Relaxed surfaces of Hf5O9S (Pca21)

Miller indices refer to the conventional cell with roughly a = 5.2 Å, b = 26.6 Å, c = 5.2 Å. A slab's termination, or an adsorbate's site, needn't be the most stable one. Unless it was free, the lattice is the bulk crystal's, which may come from another functional.

A (010) slab (20 Hf, 36 O and 4 S atoms), relaxed in r2SCAN:
60
Lattice="5.165 0 0 0 5.2319 0 0 0 39.9948" pbc="T T F"
S 2.798 0.593 7.38
S 4.949 3.209 7.38
Hf 5.013 0.279 8.646
Hf 2.735 2.895 8.646
O 1.167 1.566 9.675
O 1.416 4.182 9.675
O 3.797 1.812 10.029
O 3.95 4.428 10.029
Hf 2.383 0.389 10.984
Hf 0.199 3.005 10.984
O 1.715 2.119 12.044
O 0.867 4.734 12.044
O 3.457 0.367 12.724
O 4.291 2.983 12.724
Hf 2.788 2.096 13.782
Hf 4.96 4.712 13.782
O 1.256 0.758 14.664
O 1.326 3.374 14.664
O 3.914 0.876 15.175
O 3.834 3.492 15.175
Hf 0.21 2.157 16.058
Hf 2.372 4.773 16.058
O 1.75 1.303 17.094
O 0.833 3.919 17.094
O 4.326 2.11 17.816
O 3.422 4.726 17.816
Hf 2.79 1.229 18.858
Hf 4.958 3.845 18.858
O 1.306 2.562 19.73
O 1.277 5.178 19.73
O 3.888 2.562 20.265
O 3.859 5.178 20.265
Hf 0.207 1.229 21.136
Hf 2.375 3.845 21.136
O 1.743 2.11 22.179
O 0.839 4.726 22.179
O 4.332 1.303 22.9
O 3.415 3.919 22.9
Hf 2.793 2.157 23.937
Hf 4.955 4.773 23.937
O 1.331 0.876 24.82
O 1.251 3.492 24.82
O 3.839 0.758 25.331
O 3.909 3.374 25.331
Hf 0.205 2.096 26.213
Hf 2.377 4.712 26.213
O 0.874 0.367 27.271
O 1.708 2.983 27.271
O 4.298 2.119 27.951
O 3.45 4.734 27.951
Hf 4.966 0.389 29.011
Hf 2.782 3.005 29.011
O 1.215 1.812 29.966
O 1.368 4.428 29.966
O 3.749 1.566 30.32
O 3.998 4.182 30.32
Hf 2.43 0.279 31.349
Hf 0.152 2.895 31.349
S 0.216 0.593 32.615
S 2.367 3.209 32.615

A (131) slab (80 Hf, 144 O and 16 S atoms), relaxed in r2SCAN with the first 115 atoms held:
240
Lattice="7.3519 0 0 3.534 28.7904 0 0 0 29.8951" pbc="T T F"
Hf 6.184 0.668 11.799
O 0.823 1.519 12.023
O 4.451 9.667 12.047
O 3.897 12.694 12.009
O 3.936 4.917 12.109
O 7.403 12.929 12.09
O 4.519 2.021 12.209
Hf 3.827 18.182 12.21
Hf 7.421 18.15 12.287
O 6.829 24.721 12.275
Hf 5.607 13.937 12.53
Hf 2.013 13.969 12.453
O 7.473 21.793 12.476
O 3.241 25.164 12.538
O 9.217 19.173 12.689
O 5.002 22.445 12.71
O 5.711 19.397 12.798
Hf 5.178 26.031 12.753
O 6.952 6.668 12.894
O 7.544 3.783 12.954
O 3.201 7.173 13.008
Hf 8.562 25.918 13.026
O 9.264 27.84 12.981
Hf 5.222 8.044 13.213
O 6.911 9.196 13.185
Hf 7.665 11.081 13.198
Hf 3.75 10.988 13.421
Hf 1.267 7.936 13.473
O 2.031 9.822 13.481
S 5.696 16.461 13.49
Hf 3.313 23.239 13.545
S 9.286 16.428 13.57
O 9.959 21.331 13.59
O 2.705 0.823 13.702
O 2.016 12.265 13.691
O 5.709 11.971 13.753
Hf 6.71 23.131 13.805
O 6.361 1.309 13.925
O 6.871 26.683 13.884
O 8.644 23.999 14.016
Hf 0.984 2.181 14.098
O 2.69 3.326 14.056
Hf 3.458 5.223 14.073
O 4.41 27.383 14.084
Hf 6.843 5.11 14.346
O 3.83 18.51 14.291
O 5.043 24.436 14.292
Hf 4.37 2.069 14.369
O 5.152 3.962 14.411
O 1.522 5.988 14.535
O 7.523 18.674 14.542
O 4.516 9.36 14.595
S 3.882 14.279 14.575
O 5.109 6.487 14.662
S 7.472 14.246 14.655
Hf 9.479 19.696 14.78
Hf 10.056 28.163 14.923
Hf 5.564 19.603 15.003
O 6.265 21.509 14.967
O 9.379 26.23 14.977
Hf 6.09 28.051 15.194
O 4.547 0.111 15.418
O 8.174 8.26 15.443
O 7.62 11.286 15.404
O 7.659 3.509 15.504
O 3.774 11.521 15.485
O 0.891 0.613 15.604
Hf 7.551 16.774 15.605
Hf 3.793 16.742 15.682
O 3.2 23.313 15.67
Hf 5.736 12.562 15.848
Hf 1.978 12.53 15.925
O 3.845 20.385 15.871
O 6.965 23.756 15.934
O 5.589 17.766 16.085
O 8.725 21.037 16.105
Hf 8.901 24.623 16.148
O 9.434 17.989 16.194
O 3.916 2.375 16.35
O 3.323 5.261 16.289
O 6.924 5.765 16.404
Hf 4.934 24.51 16.421
O 5.635 26.433 16.377
Hf 1.593 6.636 16.608
O 3.282 7.788 16.581
Hf 4.036 9.673 16.593
Hf 7.473 9.581 16.817
Hf 4.991 6.528 16.869
O 5.754 8.414 16.876
S 2.067 15.053 16.885
Hf 7.036 21.831 16.94
S 5.658 15.02 16.965
O 6.33 19.923 16.985
O 2.08 10.563 17.148
O 5.739 10.858 17.087
O 9.962 28.205 17.097
Hf 3.082 21.723 17.2
O 3.243 25.275 17.279
O 6.266 28.692 17.321
O 5.015 22.591 17.412
Hf 4.707 0.774 17.493
O 6.413 1.918 17.452
Hf 7.182 3.815 17.468
O 8.133 25.976 17.479
Hf 3.214 3.702 17.741
O 7.553 17.102 17.686
O 8.766 23.029 17.688
Hf 0.741 0.661 17.764
O 1.523 2.554 17.806
O 5.245 4.58 17.931
O 3.895 17.266 17.938
O 8.239 7.952 17.99
S 7.605 12.871 17.97
O 1.481 5.079 18.057
S 3.843 12.838 18.05
O 3.657 20.877 7.601
S 7.463 17.06 7.848
O 7.515 21.122 7.76
S 3.825 17.016 7.868
O 6.272 23.939 8.02
Hf 9.341 22.015 8.194
Hf 5.454 22.213 8.277
O 8.11 11.037 8.644
O 3.808 14.199 8.66
O 7.512 14.243 8.705
O 3.689 23.138 8.79
O 10.395 26.18 8.881
Hf 3.771 19.315 9.03
Hf 7.448 19.353 8.994
O 6.883 26.505 9.092
Hf 1.953 15.315 9.186
Hf 5.701 15.402 9.181
O 5.583 20.3 9.218
O 8.637 23.588 9.271
O 2.058 0.322 9.497
O 3.864 5.177 9.545
O 3.205 8.2 9.532
O 9.324 20.562 9.5
O 6.831 8.481 9.568
Hf 8.769 27.229 9.581
O 3.227 10.683 9.697
Hf 4.886 27.345 9.691
Hf 1.434 9.549 9.775
O 5.626 11.251 9.818
Hf 7.418 12.379 9.895
Hf 3.934 12.566 9.921
Hf 6.856 24.553 9.865
Hf 4.85 9.333 10.093
S 9.325 17.793 10.19
O 6.04 22.611 10.159
Hf 3.028 24.49 10.243
S 5.619 17.765 10.286
O 6.3 2.377 10.414
O 1.992 13.394 10.375
O 5.667 13.659 10.377
O 10.467 28.151 10.409
O 4.936 25.269 10.536
O 2.573 2.827 10.58
O 6.352 4.862 10.557
Hf 4.572 3.711 10.667
O 1.37 5.445 10.714
O 8.054 28.754 10.659
Hf 3.138 6.505 10.796
Hf 7.064 6.756 10.768
O 8.676 25.71 10.848
Hf 0.575 3.496 10.99
O 7.453 19.901 10.971
O 3.83 20.067 11.147
O 5.125 7.424 11.177
O 8.16 10.774 11.2
S 7.533 15.691 11.232
Hf 2.758 0.907 11.336
O 1.352 7.934 11.31
S 3.763 15.641 11.264
Hf 5.729 21.046 11.456
O 9.99 22.87 11.497
O 5.566 27.62 11.567
Hf 9.185 21.017 11.694
Hf 5.833 18.164 18.215
Hf 6.399 26.74 18.271
O 2.696 20.077 18.372
O 5.697 24.832 18.425
Hf 9.339 18.046 18.641
Hf 9.876 26.665 18.557
O 4.526 6.911 18.838
O 4.007 10.004 18.834
O 4.449 27.552 18.811
O 7.543 10.208 18.902
Hf 7.48 15.24 18.948
O 3.97 2.061 18.959
Hf 3.985 15.283 19.004
O 8.165 28.021 19.011
O 6.937 21.94 19.084
Hf 5.712 11.147 19.206
Hf 2.135 11.163 19.21
O 7.539 18.881 19.386
O 3.314 22.41 19.372
O 9.323 16.101 19.494
O 5.78 16.391 19.465
O 5.134 19.508 19.562
Hf 5.23 23.179 19.644
O 7.08 3.906 19.655
O 0.277 1.055 19.773
O 3.331 4.392 19.762
O 9.438 25.093 19.797
Hf 7.831 8.334 19.945
Hf 5.301 5.343 20.136
Hf 8.743 23.113 20.072
Hf 1.398 5.107 20.163
O 7.069 6.399 20.211
Hf 3.944 8.191 20.273
S 5.741 13.667 20.297
Hf 3.376 20.369 20.266
O 2.104 6.992 20.404
O 5.849 9.244 20.414
O 2.712 18.577 20.445
Hf 6.831 20.443 20.377
O 6.354 26.869 20.407
O 2.129 9.471 20.46
S 2.098 13.032 20.675
O 10.018 27.392 20.707
O 8.73 21.157 20.847
O 6.934 23.91 20.764
Hf 3.589 2.514 20.87
O 5.171 21.495 21.039
O 4.524 24.536 21.012
Hf 8.064 28.117 21.045
Hf 4.537 28.352 21.126
O 2.831 0.55 21.164
Hf 6.996 2.353 21.164
O 5.217 1.184 21.342
O 1.614 3.371 21.373
O 5.226 3.66 21.421
O 4.627 6.716 21.382
Hf 10.14 25.452 21.669
Hf 6.231 25.506 21.774
O 9.399 23.689 21.902
O 0.358 0.906 22.344
O 8.084 26.401 22.274
O 4.588 26.609 22.417

A (021) slab (60 Hf, 108 O and 12 S atoms), relaxed in r2SCAN with the first 69 atoms held:
180
Lattice="5.165 0 0 0 28.5794 0 0 0 29.3551" pbc="T T F"
Hf 2.641 11.695 11.899
Hf 2.79 23.793 11.903
O 3.421 1.85 12.053
O 1.258 5.246 12.075
Hf 4.995 18.423 12.118
O 3.916 4.813 12.369
O 1.735 8.195 12.394
Hf 2.376 27.017 12.45
Hf 0.198 21.652 12.679
Hf 0.17 9.496 12.819
Hf 2.524 16.187 12.943
Hf 2.781 6.557 12.996
O 1.277 0.235 13.176
O 3.414 25.402 13.165
O 4.299 7.857 13.424
S 0.061 15.167 13.352
O 4.318 20.043 13.355
O 3.86 28.317 13.372
O 1.751 3.185 13.473
O 1.365 11.134 13.478
O 3.907 22.942 13.546
O 1.249 23.458 13.466
O 0.838 26.37 13.65
O 3.909 10.951 13.691
O 3.8 17.673 13.717
O 1.256 17.952 13.748
Hf 0.208 4.461 13.887
S 2.643 13.678 13.938
O 1.717 20.992 13.878
Hf 2.789 1.516 14.05
Hf 5.107 12.652 14.334
Hf 4.957 24.751 14.337
O 4.327 2.807 14.487
O 1.325 6.203 14.51
Hf 2.753 19.38 14.552
O 3.831 5.771 14.803
O 0.847 9.153 14.829
Hf 0.206 27.975 14.884
Hf 2.384 22.61 15.113
Hf 2.412 10.454 15.253
Hf 4.967 7.514 15.43
Hf 0.058 17.144 15.377
O 1.305 1.193 15.61
O 4.333 26.36 15.599
O 3.888 0.695 15.806
S 2.522 16.125 15.787
O 3.43 21.001 15.79
O 0.832 4.143 15.907
O 3.448 8.815 15.858
O 1.218 12.092 15.913
O 1.334 24.416 15.9
O 3.84 23.9 15.98
O 3.839 11.909 16.126
O 1.744 27.328 16.084
O 3.947 18.631 16.151
O 1.326 18.91 16.182
Hf 2.375 5.419 16.321
O 0.866 21.95 16.312
S 5.104 14.635 16.372
Hf 4.959 2.474 16.485
Hf 2.641 13.61 16.768
Hf 2.79 25.708 16.772
O 3.421 3.765 16.922
O 1.258 7.161 16.944
Hf 4.995 20.338 16.986
O 3.916 6.729 17.237
Hf 2.376 0.354 17.319
O 1.735 10.111 17.263
Hf 0.198 23.568 17.547
O 1.755 6.177 7.286
O 4.106 3.346 7.495
O 3.764 23.64 7.679
O 3.787 18.078 7.991
Hf 2.899 4.754 8.181
Hf 0.52 7.491 8.166
S 0.143 13.119 8.231
O 1.591 1.266 8.356
Hf 2.757 25.081 8.439
O 1.45 26.787 8.412
O 3.928 26.746 8.458
O 4.288 6.08 8.614
O 1.432 9.23 8.614
O 3.579 21.127 8.62
Hf 2.671 14.126 8.666
Hf 4.814 19.547 8.67
O 0.917 21.325 8.74
Hf 0.112 2.493 8.917
O 0.964 24.361 8.936
O 4.162 8.907 8.956
O 3.956 15.628 9.004
O 1.44 15.79 8.977
Hf 2.596 28.324 9.142
S 2.738 11.695 9.195
O 1.445 18.883 9.245
Hf 4.801 22.804 9.184
O 1.325 4.191 9.462
Hf 0.038 10.637 9.49
Hf 2.731 17.307 9.52
O 4.188 0.951 9.602
O 1.181 7.021 9.931
Hf 0.195 26.205 9.881
O 3.823 3.923 10
Hf 2.265 20.787 10.149
O 3.829 24.58 10.174
Hf 2.584 8.62 10.33
O 3.825 19.195 10.445
Hf 0.102 15.279 10.536
Hf 4.969 5.569 10.606
O 1.3 27.939 10.712
O 0.819 2.212 10.992
O 3.614 6.968 11.045
O 3.88 22.106 11.046
O 3.89 27.376 10.977
O 1.265 10.151 11.071
S 2.535 14.181 11.113
O 1.353 22.51 11.064
O 3.884 9.993 11.297
O 3.865 16.803 11.275
O 1.282 16.968 11.325
O 1.592 25.436 11.281
Hf 2.348 3.472 11.433
S 5.129 12.726 11.511
Hf 4.924 0.565 11.615
O 1.003 19.997 11.578
Hf 0.219 11.406 17.678
Hf 2.543 18.067 17.784
Hf 2.822 8.523 17.892
O 3.514 27.338 17.925
O 1.208 2.05 18.075
O 3.81 1.666 18.243
S 0.11 17.018 18.212
O 4.205 21.956 18.153
O 1.592 5.057 18.269
O 1.445 13.001 18.345
O 4.31 9.837 18.356
O 3.916 24.834 18.396
O 1.285 25.259 18.393
O 3.857 19.53 18.544
O 1.307 19.819 18.543
O 3.999 12.8 18.566
S 2.698 15.545 18.648
Hf 0.211 6.442 18.711
Hf 2.63 3.403 18.967
O 1.216 28.222 18.988
O 1.287 22.763 19.222
O 1.348 8.092 19.308
Hf 0.072 14.434 19.315
Hf 4.844 26.573 19.324
O 4.008 4.984 19.376
Hf 2.815 21.113 19.528
O 1.08 11.019 19.732
O 3.855 7.832 19.845
Hf 0.104 1.497 19.943
Hf 2.687 12.281 20.099
Hf 0.165 18.978 20.16
Hf 2.251 24.545 20.238
O 4.089 28.411 20.291
O 1.094 3.318 20.356
Hf 5.112 9.537 20.419
O 3.541 22.937 20.532
S 2.642 17.949 20.557
O 3.768 2.764 20.669
O 0.847 5.995 20.715
O 3.514 26.008 20.727
Hf 2.242 27.836 20.749
O 1.417 13.825 20.798
O 3.9 13.894 20.835
O 1.029 26.244 20.81
O 4.165 20.479 20.889
Hf 0.212 22.265 20.942
O 3.676 10.806 20.979
O 1.406 20.63 20.96
Hf 2.291 7.267 21.131
Hf 2.646 15.468 21.08
Hf 4.67 4.54 21.154
O 1.267 0.766 21.421
S 0.075 16.438 21.37
O 1.178 23.723 21.72
O 1.12 8.689 21.835
O 3.419 5.846 22.028
